Relaxed structures from a DFT study of Cl on Sb's site in free-standing monolayer antimonene (buckled honeycomb)

They can include metastable forms and reference structures, such as a clean host or a free molecule. Learned potentials proposed many of the starting structures, and made any amorphous part.

A slab (ClSb71, charge +1, net moment 1 μB), relaxed in HSE06:
72
Lattice="24.4802 0 0 -12.2401 21.2005 0 0 0 18" pbc="T T F"
Sb -7.837 21.026 7.831
Sb 8.21 0.003 8.03
Sb 12.237 7.072 8.048
Sb 14.281 10.613 8.039
Sb -4.041 14.113 8.03
Sb -8.145 14.156 8.04
Sb -6.087 17.642 8.02
Sb -2.001 17.657 8.025
Sb 0.046 21.194 8.047
Sb 10.198 3.524 8.058
Sb 14.297 3.535 8.079
Sb 8.148 7.053 8.117
Sb 16.334 7.067 8.095
Sb -6.105 10.598 8.063
Sb -2.001 10.568 8.15
Sb 10.199 10.61 8.081
Sb 0.048 14.112 8.112
Sb 12.253 14.166 8.108
Sb 2.092 17.653 8.119
Sb 18.391 3.545 8.24
Sb 6.067 3.555 8.182
Sb -4.067 7.047 8.233
Sb 6.105 10.58 8.193
Sb 4.12 14.122 8.197
Sb 8.177 14.172 8.193
Sb 14.244 17.719 8.171
Sb 4.134 21.198 8.165
Sb 3.991 6.997 8.339
Sb 2.068 10.564 8.254
Sb 6.173 17.677 8.259
Sb 10.223 17.794 8.336
Sb 0.04 7.046 8.376
Sb 8.205 21.193 8.38
Sb 24.352 0.046 8.549
Sb -2.027 3.537 8.529
Sb 1.946 3.642 8.552
Sb 16.323 11.796 9.645
Sb -6.076 15.286 9.645
Sb -4.054 18.838 9.623
Sb -8.084 18.879 9.645
Sb 6.134 1.109 9.652
Sb 10.252 1.166 9.663
Sb 14.281 1.187 9.702
Sb 8.19 4.691 9.72
Sb 12.235 4.718 9.661
Sb 16.278 4.737 9.743
Sb 10.216 8.248 9.685
Sb 14.269 8.263 9.66
Sb 18.327 8.287 9.734
Sb -4.079 11.788 9.684
Sb 12.256 11.779 9.679
Sb -2.029 15.315 9.657
Sb 14.323 15.31 9.706
Sb 0.01 18.846 9.666
Sb 6.155 8.206 9.799
Sb -0.005 11.796 9.78
Sb 4.108 11.782 9.835
Sb 8.199 11.765 9.751
Sb 2.049 15.314 9.755
Sb 6.139 15.299 9.837
Sb 10.261 15.315 9.795
Sb 4.071 18.854 9.791
Sb 18.321 1.202 9.865
Cl 1.672 1.399 9.88
Sb -2.073 8.283 9.855
Sb 4.158 4.653 10.015
Sb 20.314 4.773 9.953
Sb 2.046 8.281 9.976
Sb 8.143 18.836 9.978
Sb 12.34 18.821 10.007
Sb 22.339 1.19 10.167
Sb -0.053 4.81 10.169

A slab (ClSb71, charge +1, net moment 1 μB), relaxed in HSE06:
72
Lattice="24.4802 0 0 -12.2401 21.2005 0 0 0 18" pbc="T T F"
Sb 14.276 3.521 7.939
Sb 2.017 3.907 7.878
Sb 12.216 7.056 7.874
Sb 16.326 7.053 7.895
Sb -6.125 10.611 7.933
Sb 10.181 10.62 7.922
Sb 14.266 10.612 7.919
Sb 10.145 3.534 7.992
Sb 18.395 3.529 8.04
Sb -4.054 7.067 7.997
Sb -0.022 7.104 8.046
Sb 4.07 7.1 8.025
Sb 8.11 7.07 7.953
Sb -2.048 10.635 7.967
Sb 2.032 10.623 7.981
Sb 6.109 10.639 7.952
Sb -4.108 14.183 8.026
Sb -0.013 14.177 8.005
Sb 4.078 14.183 8.015
Sb 8.166 14.194 8.05
Sb 12.19 0 8.066
Sb 12.242 14.169 8.107
Sb 16.287 14.162 8.093
Sb -2.084 17.714 8.13
Sb 2.031 17.707 8.076
Sb 4.112 21.198 8.095
Sb 6.073 3.485 8.151
Sb 22.456 3.487 8.194
Sb 6.143 17.718 8.172
Sb -4.22 21.167 8.25
Sb -6.145 17.722 8.278
Sb 10.197 17.728 8.317
Sb 8.275 21.168 8.302
Sb 14.264 17.688 8.459
Sb -8.147 21.078 8.523
Sb 12.188 21.077 8.549
Sb 12.236 4.731 9.53
Sb 10.198 8.244 9.506
Sb 14.264 8.225 9.483
Sb 18.333 8.248 9.536
Sb 14.261 1.223 9.627
Sb 16.294 4.732 9.556
Sb 8.158 4.76 9.632
Sb -2.076 8.318 9.628
Sb 2.033 8.287 9.629
Sb 6.136 8.31 9.596
Sb 12.226 11.723 9.578
Sb 16.306 11.724 9.577
Sb -4.107 11.784 9.576
Sb -0.012 11.802 9.589
Sb 4.079 11.799 9.586
Sb 8.163 11.778 9.574
Sb 2.027 15.322 9.641
Sb 10.169 1.236 9.681
Sb 18.359 1.232 9.729
Sb 0.038 4.77 9.693
Sb 4.021 4.764 9.669
Sb 20.377 4.762 9.683
Sb -6.129 15.257 9.729
Sb -2.051 15.303 9.657
Sb 6.106 15.299 9.687
Sb -0.005 18.87 9.707
Sb 4.048 18.866 9.734
Sb 14.272 15.19 9.833
Sb 10.187 15.257 9.759
Cl 2.034 0.732 9.89
Sb -4.059 18.83 9.87
Sb 8.116 18.83 9.92
Sb 6.103 1.27 9.969
Sb 22.439 1.274 10.014
Sb -8.114 18.734 10.1
Sb 12.182 18.734 10.126

A slab (ClSb71), relaxed in HSE06:
72
Lattice="24.4802 0 0 -12.2401 21.2005 0 0 0 18" pbc="T T F"
Sb 16.346 0.007 7.34
Sb 18.271 3.58 7.326
Sb 22.282 3.622 7.336
Sb 20.314 7.117 7.324
Sb -2.036 10.573 7.333
Sb 20.445 0.015 7.37
Sb 14.189 3.555 7.394
Sb 0.008 7.018 7.359
Sb 16.243 7.111 7.395
Sb 18.292 10.668 7.396
Sb -4.069 14.134 7.427
Sb 0.055 14.09 7.381
Sb 2.107 17.642 7.384
Sb 0.009 21.189 7.424
Sb 0.214 0.443 7.51
Sb 1.76 3.125 7.499
Sb 12.168 7.08 7.502
Sb 2.094 10.517 7.455
Sb 14.233 10.658 7.509
Sb 4.153 14.094 7.488
Sb -2.006 17.647 7.486
Sb 6.221 17.661 7.466
Sb 10.091 3.509 7.584
Sb 3.983 6.771 7.628
Sb 8.102 7.009 7.585
Sb 6.097 10.516 7.592
Sb 10.182 10.614 7.552
Sb -8.195 14.241 7.6
Sb 8.225 14.198 7.6
Sb 12.263 14.215 7.602
Sb 10.41 17.9 7.646
Sb -6.067 17.713 7.749
Sb -4.091 21.128 7.738
Sb 6.043 3.339 7.837
Sb -10.069 17.829 7.859
Sb 3.994 0.049 8.668
Sb 18.375 1.226 8.931
Sb -2.072 8.206 8.923
Sb 14.32 1.182 8.974
Sb 22.422 1.314 8.979
Sb -0.126 4.659 8.973
Sb 16.251 4.731 8.97
Sb 20.264 4.789 8.957
Sb 18.309 8.293 8.969
Sb -4.064 11.74 8.972
Sb -0.002 11.72 8.973
Sb -1.974 15.242 9.018
Sb 2.067 15.295 9.011
Sb 0.092 18.823 9.018
Sb 4.129 18.873 8.982
Sb 12.203 4.707 9.088
Sb 1.965 8.162 9.082
Sb 14.243 8.265 9.067
Sb 4.052 11.752 9.129
Sb 16.306 11.81 9.098
Sb 6.128 15.346 9.136
Sb 8.194 18.952 9.096
Sb 10.298 1.139 9.16
Sb 6.028 8.109 9.187
Sb 10.156 8.244 9.151
Sb 8.156 11.779 9.17
Sb 12.218 11.814 9.16
Sb -6.035 15.246 9.171
Sb 10.27 15.458 9.203
Sb 3.775 4.357 9.263
Sb 8.113 4.707 9.269
Sb 14.262 15.352 9.289
Sb -3.914 18.751 9.289
Sb 12.394 19.289 9.282
Sb 6.42 1.157 9.64
Sb -7.988 18.599 9.657
Cl 2.86 0.718 10.676

A slab (ClSb71), relaxed in HSE06:
72
Lattice="24.4802 0 0 -12.2401 21.2005 0 0 0 18" pbc="T T F"
Sb -4.122 14.145 7.292
Sb 8.189 14.146 7.329
Sb -0.023 14.196 7.28
Sb 4.095 14.196 7.298
Sb 10.176 10.502 7.424
Sb 14.269 10.5 7.444
Sb 18.366 10.5 7.392
Sb -2.05 10.593 7.352
Sb 2.036 10.618 7.393
Sb 6.122 10.598 7.382
Sb 12.235 14.023 7.374
Sb 16.305 14.024 7.355
Sb 14.271 17.477 7.392
Sb -6.178 17.691 7.376
Sb 2.035 17.75 7.412
Sb 10.246 17.69 7.398
Sb -2.105 17.759 7.408
Sb 6.175 17.756 7.425
Sb 16.33 6.989 7.539
Sb 12.144 0.024 7.576
Sb 16.402 0.022 7.572
Sb 7.843 0.063 7.645
Sb 20.708 0.059 7.645
Sb 10.121 3.508 7.619
Sb 14.271 3.507 7.578
Sb 18.425 3.507 7.599
Sb -4.026 6.972 7.572
Sb 8.094 6.974 7.6
Sb 12.212 6.99 7.554
Sb -11.756 21.149 7.555
Sb -8.657 21.152 7.555
Sb 0.059 7.065 7.696
Sb 4.015 7.072 7.702
Sb -1.846 3.551 7.848
Sb 5.917 3.552 7.859
Sb 2.035 3.424 8.688
Sb -4.094 11.803 8.928
Sb -0.028 11.861 8.917
Sb 4.088 11.861 8.935
Sb -6.161 15.287 8.927
Sb -2.084 15.327 8.902
Sb 2.029 15.328 8.912
Sb 6.147 15.331 8.93
Sb 12.212 11.698 9.018
Sb 16.34 11.698 8.998
Sb 8.16 11.806 8.966
Sb 14.278 15.142 9.008
Sb 10.232 15.291 8.957
Sb -8.266 18.749 9.021
Sb 12.34 18.751 9.033
Sb 10.166 8.211 9.127
Sb 14.276 8.193 9.118
Sb 18.384 8.213 9.099
Sb -2.055 8.346 9.111
Sb 6.12 8.347 9.136
Sb -4.187 18.808 9.077
Sb -0.038 18.811 9.075
Sb 4.101 18.815 9.08
Sb 8.253 18.814 9.092
Sb 10.037 1.147 9.2
Sb 14.275 1.148 9.164
Sb 18.511 1.152 9.19
Sb 12.215 4.659 9.195
Sb 16.337 4.66 9.182
Sb 2.032 8.433 9.221
Sb 5.664 1.089 9.302
Sb 22.885 1.091 9.299
Sb 8.129 4.67 9.297
Sb 20.418 4.673 9.274
Sb -0.143 4.986 9.636
Sb 4.208 4.99 9.638
Cl 2.049 2.145 10.72

A slab (ClSb71, charge -1, net moment 1 μB), relaxed in HSE06:
72
Lattice="24.4802 0 0 -12.2401 21.2005 0 0 0 18" pbc="T T F"
Sb -0.016 14.126 7.333
Sb 4.097 14.127 7.334
Sb -2.041 10.54 7.442
Sb 2.039 10.545 7.445
Sb 6.12 10.543 7.429
Sb -4.109 14.116 7.398
Sb 8.189 14.119 7.399
Sb -2.088 17.698 7.393
Sb 2.042 17.681 7.356
Sb 6.169 17.7 7.406
Sb 0.124 0.047 7.545
Sb 3.951 0.046 7.536
Sb 12.205 0.014 7.463
Sb 16.36 0.015 7.476
Sb 14.283 3.531 7.55
Sb 10.213 10.56 7.489
Sb 14.281 10.56 7.533
Sb 18.349 10.557 7.501
Sb 12.252 14.113 7.48
Sb 16.308 14.112 7.479
Sb -6.179 17.693 7.471
Sb 10.257 17.695 7.483
Sb 14.278 17.664 7.489
Sb 8.033 0.055 7.569
Sb 20.526 0.056 7.593
Sb 10.178 3.515 7.581
Sb 18.386 3.515 7.606
Sb 8.15 7.003 7.587
Sb 12.24 7.037 7.576
Sb 16.324 7.036 7.588
Sb 20.411 7.001 7.613
Sb 0.056 6.968 7.697
Sb 4.02 6.969 7.684
Sb -1.949 3.538 7.807
Sb 6.026 3.538 7.783
Sb 2.04 3.142 8.542
Sb 2.04 15.301 8.922
Sb -4.062 11.779 9.032
Sb -0.004 11.801 8.985
Sb 4.086 11.799 8.98
Sb 8.142 11.775 9.023
Sb -6.112 15.301 9.044
Sb -2.042 15.312 8.954
Sb 6.122 15.308 8.959
Sb 10.193 15.298 9.049
Sb -0.005 18.812 8.99
Sb 4.082 18.811 9
Sb 10.182 1.133 9.137
Sb 14.277 1.131 9.082
Sb 10.19 8.242 9.148
Sb 6.111 8.254 9.136
Sb 12.23 11.77 9.1
Sb 16.328 11.772 9.104
Sb 14.28 15.305 9.088
Sb -4.111 18.831 9.062
Sb 8.191 18.828 9.08
Sb -8.203 18.892 9.092
Sb 12.285 18.892 9.1
Sb 18.375 1.131 9.16
Sb 8.184 4.685 9.249
Sb 12.237 4.675 9.172
Sb 16.318 4.675 9.186
Sb 14.278 8.23 9.173
Sb 18.368 8.244 9.167
Sb -2.029 8.257 9.156
Sb 2.043 8.316 9.222
Sb 5.96 1.1 9.251
Sb 22.603 1.099 9.272
Sb 20.376 4.685 9.277
Sb 4.178 4.807 9.542
Sb -0.091 4.807 9.558
Cl 2.049 2.021 10.667

A slab (ClSb71, charge -1, net moment 1 μB), relaxed in HSE06:
72
Lattice="24.4802 0 0 -12.2401 21.2005 0 0 0 18" pbc="T T F"
Sb 2.055 10.527 7.349
Sb -0.005 14.115 7.292
Sb 4.104 14.119 7.291
Sb 2.052 17.681 7.297
Sb 12.202 0.023 7.423
Sb 16.337 0.029 7.377
Sb 6.128 10.546 7.4
Sb -2.056 10.569 7.366
Sb -4.119 14.155 7.412
Sb 8.209 14.153 7.4
Sb -2.077 17.689 7.434
Sb 6.188 17.69 7.355
Sb 20.473 0.031 7.47
Sb -2.024 3.523 7.503
Sb 18.368 3.544 7.47
Sb 14.265 3.554 7.473
Sb 0.01 6.984 7.465
Sb 8.146 7.036 7.55
Sb 12.231 7.065 7.536
Sb 16.306 7.073 7.501
Sb 20.394 7.052 7.464
Sb 10.218 10.589 7.479
Sb 14.275 10.608 7.53
Sb 18.335 10.601 7.462
Sb 12.258 14.161 7.544
Sb 0.123 0.084 7.567
Sb 2.03 3.382 7.567
Sb 10.149 3.542 7.586
Sb 4.078 6.91 7.557
Sb 16.287 14.173 7.574
Sb 10.332 17.747 7.557
Sb -6.161 17.761 7.697
Sb -4.182 21.189 7.704
Sb 6.087 3.434 7.804
Sb -10.132 17.746 7.798
Sb 3.762 0.184 8.577
Sb 0.016 11.767 8.912
Sb 4.069 11.783 8.929
Sb 2.049 15.304 8.871
Sb 6.109 15.316 8.931
Sb 4.096 18.834 8.92
Sb 14.287 1.155 9.01
Sb 18.359 1.165 9.034
Sb 2.031 8.224 9.04
Sb -2.029 8.251 9.025
Sb -4.056 11.782 8.997
Sb 8.136 11.791 9.006
Sb -2.005 15.281 8.957
Sb 0.042 18.827 8.963
Sb 8.172 18.861 9.045
Sb 10.225 1.156 9.144
Sb 22.509 1.181 9.112
Sb 0.032 4.649 9.11
Sb 12.249 4.701 9.13
Sb 16.322 4.701 9.081
Sb 20.405 4.709 9.087
Sb 14.281 8.246 9.126
Sb 18.371 8.25 9.075
Sb 6.093 8.252 9.098
Sb 10.185 8.258 9.121
Sb 12.221 11.785 9.117
Sb 16.334 11.776 9.118
Sb -6.09 15.298 9.133
Sb 10.18 15.33 9.097
Sb 8.167 4.745 9.247
Sb 14.255 15.288 9.237
Sb -3.997 18.794 9.228
Sb 3.95 4.612 9.268
Sb 12.26 19.006 9.266
Sb 6.274 1.206 9.572
Sb -8.107 18.695 9.566
Cl 2.8 0.733 10.709

A slab (ClSb71, charge -2), relaxed in HSE06:
72
Lattice="24.4802 0 0 -12.2401 21.2005 0 0 0 18" pbc="T T F"
Sb 2.043 10.562 7.439
Sb -0.037 14.142 7.392
Sb 4.087 14.13 7.382
Sb 2.014 17.695 7.394
Sb 6.155 17.684 7.441
Sb 12.187 0.042 7.512
Sb 16.346 0.026 7.503
Sb -1.936 3.473 7.543
Sb 2.221 3.478 7.477
Sb 0.057 6.954 7.548
Sb -2.049 10.565 7.501
Sb 6.159 10.571 7.503
Sb 8.205 14.115 7.505
Sb -4.143 14.159 7.511
Sb -2.137 17.723 7.485
Sb -12.102 21.071 7.479
Sb 20.527 0.007 7.551
Sb 18.423 3.521 7.606
Sb 14.309 3.554 7.631
Sb -4.038 7.018 7.605
Sb 4.145 7.027 7.576
Sb 18.357 10.565 7.63
Sb 10.267 17.631 7.579
Sb 7.966 0.052 7.667
Sb 6.148 3.517 7.726
Sb 10.191 3.563 7.673
Sb 8.204 7.077 7.67
Sb 12.269 7.064 7.734
Sb 16.343 7.054 7.693
Sb 10.246 10.574 7.668
Sb 14.297 10.577 7.734
Sb 12.253 14.091 7.672
Sb 16.289 14.127 7.673
Sb -10.172 17.651 7.728
Sb -6.262 17.809 7.667
Sb 3.191 0.513 8.326
Sb 0.018 11.799 9.019
Sb 4.073 11.793 9.013
Sb -2.044 15.331 9.033
Sb 2.032 15.316 8.96
Sb 6.103 15.31 9.014
Sb -0.019 18.839 9.034
Sb 4.07 18.819 9.021
Sb 14.28 1.133 9.127
Sb 18.412 1.127 9.141
Sb 22.649 1.106 9.117
Sb 0.167 4.566 9.115
Sb -1.97 8.225 9.139
Sb 2.069 8.241 9.097
Sb -4.041 11.8 9.126
Sb 8.133 11.793 9.144
Sb 8.177 18.822 9.1
Sb 10.128 1.147 9.178
Sb 20.519 4.643 9.182
Sb 4.058 4.709 9.215
Sb 16.386 4.663 9.242
Sb 18.435 8.212 9.241
Sb 6.128 8.292 9.193
Sb 10.163 15.281 9.195
Sb -6.13 15.389 9.177
Sb -4.115 18.865 9.2
Sb 12.231 18.866 9.217
Sb 8.17 4.737 9.298
Sb 12.27 4.671 9.279
Sb 10.205 8.249 9.304
Sb 14.324 8.219 9.331
Sb 12.239 11.771 9.305
Sb 16.37 11.772 9.279
Sb 14.263 15.29 9.299
Sb 6.047 1.252 9.41
Sb -8.26 18.872 9.411
Cl 2.557 0.88 10.618

A slab (ClSb71, charge +2), relaxed in rev-vdW-DF2:
72
Lattice="24.5874 0 0 -12.2937 21.2933 0 0 0 18" pbc="T T F"
Sb 14.399 3.537 7.835
Sb 10.268 10.703 7.835
Sb 10.247 3.549 7.887
Sb 18.52 3.559 7.941
Sb 8.201 7.095 7.878
Sb 12.273 7.088 7.905
Sb 6.064 10.614 7.863
Sb 8.165 14.184 7.917
Sb -0.068 21.232 7.895
Sb 4.07 21.273 7.931
Sb 20.504 0.017 7.979
Sb 16.375 7.115 7.987
Sb 14.348 10.635 8.004
Sb 4.07 14.213 8.005
Sb 12.35 14.264 7.963
Sb 2.044 17.722 8.029
Sb 6.177 17.768 7.951
Sb 10.264 17.751 7.977
Sb -1.915 3.601 8.062
Sb -4.123 7.143 8.114
Sb 2.029 10.624 8.133
Sb -0.025 14.192 8.146
Sb -10.129 17.831 8.089
Sb 12.187 21.231 8.062
Sb 2.311 4.152 8.152
Sb 3.829 6.899 8.221
Sb -0.077 7.232 8.246
Sb -2.069 10.658 8.185
Sb 18.434 10.651 8.172
Sb -8.167 14.16 8.162
Sb -4.107 14.188 8.225
Sb -2.079 17.742 8.182
Sb -7.543 21.22 8.167
Sb -4.396 21.159 8.249
Sb -6.066 17.612 8.294
Sb 6.2 3.581 8.387
Cl 1.801 1.034 9.26
Sb 14.279 1.211 9.524
Sb 12.361 4.688 9.514
Sb 6.188 8.275 9.534
Sb 10.236 8.362 9.511
Sb 8.18 11.76 9.507
Sb 10.263 1.226 9.558
Sb 18.408 1.197 9.585
Sb 16.417 4.699 9.56
Sb 14.283 8.246 9.622
Sb 12.27 11.869 9.576
Sb 10.231 15.347 9.585
Sb 6.167 15.396 9.6
Sb 4.128 18.938 9.616
Sb 8.218 18.941 9.625
Sb 22.505 1.22 9.701
Sb 20.539 4.719 9.67
Sb 8.416 4.86 9.693
Sb 4.16 11.842 9.65
Sb 2.073 15.388 9.726
Sb 14.35 15.433 9.709
Sb 12.3 18.883 9.708
Sb 0.046 18.977 9.693
Sb 0.076 4.81 9.817
Sb 18.364 8.241 9.752
Sb 0.008 11.832 9.809
Sb 16.32 11.776 9.778
Sb -2.036 15.379 9.845
Sb -8.095 18.967 9.846
Sb -2.171 8.334 9.879
Sb 1.989 8.34 9.906
Sb -4.107 11.817 9.859
Sb -6.164 15.252 9.934
Sb -4.076 18.856 9.952
Sb 6.202 1.306 10.165
Sb 4.224 4.722 10.156

A slab (ClSb71, charge +1, net moment 1 μB), relaxed in rev-vdW-DF2:
72
Lattice="24.5874 0 0 -12.2937 21.2933 0 0 0 18" pbc="T T F"
Sb 2.033 3.967 7.93
Sb 6.133 3.492 8.121
Sb 8.171 7.081 8.106
Sb 12.296 7.105 8.114
Sb 16.384 7.101 8.136
Sb -6.14 10.64 8.105
Sb 10.225 10.648 8.095
Sb 14.337 10.67 8.109
Sb -7.772 20.925 8.068
Sb 11.846 20.933 8.108
Sb 10.259 3.543 8.172
Sb 14.343 3.548 8.203
Sb 18.419 3.54 8.227
Sb 22.532 3.491 8.18
Sb -4.087 7.075 8.15
Sb 0.012 7.106 8.212
Sb 4.066 7.109 8.19
Sb 2.042 10.632 8.215
Sb -2.046 10.661 8.17
Sb 6.13 10.668 8.161
Sb -8.202 14.215 8.158
Sb -4.098 14.241 8.153
Sb 0.005 14.203 8.222
Sb 4.086 14.207 8.234
Sb 8.183 14.249 8.178
Sb 12.282 14.218 8.17
Sb 0 21.288 8.236
Sb 2.049 17.75 8.266
Sb 14.331 17.742 8.349
Sb -2.069 17.757 8.276
Sb 6.161 17.761 8.321
Sb -6.169 17.89 8.324
Sb -4.049 21.265 8.294
Sb 4.099 21.289 8.269
Cl 2.038 1.37 8.412
Sb 10.248 17.893 8.369
Sb 8.138 21.265 8.361
Sb 10.225 8.277 9.739
Sb 6.121 1.17 9.849
Sb 0.008 4.69 9.81
Sb 4.088 4.686 9.778
Sb 8.165 4.719 9.763
Sb 20.505 4.724 9.823
Sb 12.287 4.774 9.806
Sb 16.375 4.775 9.835
Sb -2.083 8.295 9.817
Sb 6.172 8.289 9.788
Sb 14.332 8.31 9.757
Sb 18.443 8.283 9.768
Sb -4.134 11.849 9.776
Sb -0.015 11.823 9.847
Sb 4.101 11.818 9.848
Sb 8.218 11.841 9.777
Sb 12.267 11.813 9.759
Sb 16.404 11.817 9.759
Sb -6.158 15.363 9.82
Sb 10.247 15.357 9.85
Sb 10.297 1.234 9.892
Sb 14.33 1.203 9.881
Sb 22.559 1.172 9.912
Sb 2.047 8.275 9.878
Sb 6.149 15.349 9.894
Sb 14.339 15.303 9.872
Sb -2.066 15.355 9.864
Sb 2.04 15.373 9.893
Sb -0.004 18.941 9.903
Sb 4.08 18.938 9.933
Sb 18.37 1.234 9.95
Sb -4.07 18.945 9.986
Sb 8.156 18.939 10.044
Sb -8.257 18.951 10.043
Sb 12.353 18.95 10.07

A slab (ClSb71), relaxed in rev-vdW-DF2:
72
Lattice="24.5874 0 0 -12.2937 21.2933 0 0 0 18" pbc="T T F"
Sb 16.424 0.018 7.357
Sb 20.543 0.025 7.388
Sb 14.265 3.573 7.443
Sb 18.362 3.6 7.392
Sb 22.388 3.637 7.389
Sb 0.004 7.039 7.394
Sb 20.405 7.142 7.394
Sb -2.048 10.61 7.356
Sb 2.096 10.553 7.429
Sb 18.38 10.701 7.441
Sb -4.091 14.194 7.433
Sb 0.045 14.152 7.359
Sb 4.164 14.157 7.428
Sb 2.109 17.728 7.36
Sb 6.25 17.75 7.425
Sb 0.005 21.288 7.438
Sb 0.214 0.418 7.501
Sb 1.789 3.154 7.511
Sb 12.236 7.106 7.538
Sb 16.324 7.137 7.465
Sb 6.124 10.556 7.535
Sb 10.236 10.651 7.527
Sb 14.306 10.691 7.536
Sb 8.262 14.26 7.533
Sb -2.027 17.733 7.483
Sb 10.149 3.531 7.605
Sb 4.003 6.797 7.614
Sb 8.151 7.038 7.575
Sb -8.228 14.286 7.599
Sb 12.322 14.263 7.569
Sb 10.456 17.976 7.605
Sb -6.101 17.799 7.743
Sb -4.122 21.227 7.746
Sb 6.08 3.364 7.841
Sb -10.118 17.895 7.834
Sb 3.997 0.058 8.625
Sb 14.383 1.176 9.034
Sb 18.463 1.217 9.001
Sb 22.545 1.299 9.037
Sb -0.101 4.669 9.045
Sb -2.069 8.248 9.003
Sb -4.072 11.8 9.031
Sb 0.012 11.778 8.996
Sb -1.98 15.313 9.043
Sb 2.081 15.36 9.004
Sb 0.091 18.899 9.045
Sb 4.15 18.943 8.996
Sb 16.328 4.745 9.07
Sb 20.369 4.801 9.06
Sb 1.99 8.203 9.113
Sb 18.396 8.331 9.071
Sb 4.077 11.809 9.106
Sb 8.185 11.837 9.146
Sb 6.155 15.407 9.104
Sb 8.235 19.016 9.107
Sb 10.335 1.145 9.206
Sb 12.26 4.725 9.162
Sb 6.06 8.158 9.188
Sb 10.196 8.29 9.185
Sb 14.304 8.303 9.151
Sb 12.261 11.868 9.182
Sb 16.38 11.863 9.158
Sb -6.07 15.319 9.201
Sb 10.308 15.516 9.183
Sb 3.804 4.387 9.3
Sb 8.156 4.739 9.309
Sb 14.316 15.409 9.302
Sb -3.94 18.835 9.325
Sb 12.444 19.352 9.292
Sb 6.427 1.168 9.676
Sb -8.045 18.689 9.672
Cl 2.81 0.74 10.644

A slab (ClSb71, charge -1, net moment 1 μB), relaxed in rev-vdW-DF2:
72
Lattice="24.5874 0 0 -12.2937 21.2933 0 0 0 18" pbc="T T F"
Sb -0.008 14.179 7.347
Sb 2.06 17.758 7.345
Sb 12.243 0.027 7.443
Sb 16.411 0.026 7.421
Sb -2.063 10.616 7.426
Sb 2.064 10.576 7.436
Sb 4.124 14.181 7.379
Sb 6.217 17.766 7.438
Sb 20.577 0.023 7.533
Sb -2.022 3.532 7.531
Sb 14.328 3.576 7.514
Sb 18.452 3.559 7.507
Sb 0.023 7.01 7.532
Sb 20.486 7.083 7.51
Sb 6.153 10.596 7.506
Sb 18.409 10.646 7.523
Sb -4.148 14.225 7.452
Sb 8.244 14.216 7.511
Sb -2.097 17.771 7.45
Sb 0.119 0.037 7.57
Sb 2.076 3.424 7.567
Sb 10.195 3.574 7.625
Sb 4.096 6.953 7.639
Sb 8.183 7.085 7.64
Sb 12.281 7.107 7.623
Sb 16.37 7.111 7.562
Sb 10.259 10.64 7.599
Sb 14.329 10.655 7.631
Sb 16.345 14.226 7.639
Sb 10.37 17.817 7.647
Sb 8.066 0.001 7.694
Sb 12.299 14.214 7.652
Sb -6.213 17.853 7.7
Sb 6.12 3.479 7.822
Sb -10.199 17.801 7.831
Sb 3.696 0.232 8.483
Sb 0.006 11.828 9.013
Sb -2.026 15.363 9.024
Sb 2.046 15.38 8.967
Sb 0.025 18.916 9.02
Sb 4.101 18.923 9.011
Sb 14.339 1.159 9.071
Sb 18.439 1.176 9.113
Sb -2.043 8.284 9.115
Sb -4.078 11.844 9.08
Sb 4.078 11.84 9.058
Sb 6.127 15.39 9.061
Sb 10.242 1.16 9.187
Sb 22.646 1.183 9.179
Sb 0.055 4.638 9.177
Sb 12.306 4.712 9.218
Sb 16.4 4.716 9.157
Sb 20.507 4.721 9.153
Sb 2.035 8.261 9.157
Sb 6.12 8.291 9.233
Sb 14.35 8.274 9.247
Sb 18.458 8.279 9.161
Sb 8.164 11.847 9.154
Sb 16.415 11.827 9.229
Sb -6.127 15.392 9.198
Sb 10.221 15.396 9.242
Sb 8.205 18.95 9.162
Sb 3.975 4.623 9.348
Sb 8.205 4.758 9.334
Sb 10.23 8.29 9.26
Sb 12.276 11.835 9.267
Sb 14.324 15.358 9.347
Sb -4.037 18.893 9.258
Sb 12.326 19.09 9.356
Sb 6.239 1.207 9.577
Sb -8.169 18.837 9.582
Cl 2.722 0.796 10.655

A slab (ClSb71, charge -2), relaxed in rev-vdW-DF2:
72
Lattice="24.5874 0 0 -12.2937 21.2933 0 0 0 18" pbc="T T F"
Sb -0.016 14.151 7.389
Sb 4.113 14.152 7.387
Sb 2.049 17.752 7.407
Sb -0.072 0.167 7.468
Sb 4.17 0.167 7.47
Sb 2.049 10.521 7.469
Sb -2.059 10.559 7.507
Sb 6.156 10.559 7.504
Sb -4.138 14.191 7.517
Sb 8.236 14.191 7.513
Sb -2.088 17.764 7.478
Sb 6.185 17.764 7.475
Sb 12.278 0.043 7.568
Sb 16.407 0.043 7.567
Sb -8.217 14.238 7.625
Sb 12.316 14.237 7.623
Sb -10.244 17.848 7.55
Sb -6.218 17.846 7.584
Sb 10.316 17.847 7.58
Sb 8.181 0.073 7.654
Sb 20.504 0.073 7.65
Sb 0.058 6.877 7.664
Sb 4.04 6.877 7.663
Sb 8.224 7.05 7.713
Sb 20.46 7.05 7.715
Sb 10.283 10.641 7.658
Sb 14.343 10.645 7.741
Sb 18.403 10.641 7.661
Sb -2.052 3.566 7.773
Sb 6.15 3.565 7.774
Sb 10.279 3.563 7.75
Sb 14.343 3.592 7.755
Sb 18.407 3.564 7.75
Sb 12.311 7.104 7.808
Sb 16.374 7.104 7.809
Sb 2.049 2.507 8.297
Sb 2.049 15.352 8.992
Sb 0.016 11.802 9.053
Sb 4.082 11.803 9.052
Sb -2.021 15.363 9.065
Sb 6.119 15.364 9.062
Sb 0.011 18.892 9.088
Sb 4.087 18.892 9.087
Sb 14.343 1.128 9.243
Sb -1.971 8.214 9.215
Sb 2.049 8.233 9.222
Sb 6.069 8.214 9.213
Sb -4.049 11.835 9.168
Sb 8.148 11.835 9.164
Sb -6.131 15.426 9.198
Sb 10.229 15.427 9.194
Sb 14.342 15.505 9.228
Sb -4.093 18.934 9.183
Sb 8.191 18.934 9.179
Sb -8.252 19.143 9.163
Sb 12.349 19.143 9.161
Sb 10.29 1.15 9.308
Sb 18.396 1.149 9.307
Sb 6.102 1.152 9.304
Sb 22.583 1.152 9.302
Sb 12.281 11.902 9.304
Sb 16.403 11.902 9.306
Sb 8.212 4.717 9.392
Sb 12.296 4.72 9.423
Sb 16.389 4.72 9.424
Sb 20.473 4.717 9.392
Sb 10.217 8.32 9.358
Sb 14.342 8.323 9.437
Sb 18.468 8.32 9.361
Sb -0.003 4.615 9.457
Sb 4.101 4.615 9.457
Cl 2.049 1.712 10.613
